Relaxed surfaces of V3Ni9ZnCu3 (P21/m)

Miller indices refer to the conventional cell with roughly a = 4.4 Å, b = 5.0 Å, c = 16.6 Å, beta = 96.1°. A slab's termination, or an adsorbate's site, needn't be the most stable one. Unless it was free, the lattice is the bulk crystal's, which may come from another functional.

A (001) slab (6 Cu, 18 Ni, 6 V and 2 Zn atoms), relaxed in r2SCAN:
32
Lattice="4.3568 0 0 0 4.9674 0 0 0 28.8841" pbc="T T F"
Zn 2.044 3.726 7.181
Cu 4.231 0.001 7.346
Cu 4.231 2.482 7.346
Cu 2.071 1.242 7.38
Ni 3.54 1.242 9.403
Ni 1.345 2.485 9.379
Ni 1.345 4.966 9.379
V 3.526 3.726 9.484
Ni 2.761 0 11.418
V 0.569 1.242 11.373
Ni 2.761 2.484 11.418
Ni 0.605 3.726 11.392
Ni 4.194 0.001 13.422
Ni 2.007 1.242 13.441
Ni 4.194 2.482 13.422
V 2.014 3.726 13.46
V 3.418 1.242 15.424
Ni 3.425 3.726 15.443
Ni 1.238 2.485 15.463
Ni 1.238 4.966 15.463
Ni 2.671 0 17.466
Ni 0.47 1.242 17.492
Ni 2.671 2.484 17.466
V 0.506 3.726 17.511
V 1.906 1.242 19.4
Ni 4.087 0.002 19.506
Ni 4.087 2.482 19.506
Ni 1.892 3.726 19.481
Cu 1.201 2.485 21.538
Cu 3.361 3.726 21.505
Cu 1.201 4.966 21.538
Zn 3.388 1.242 21.703
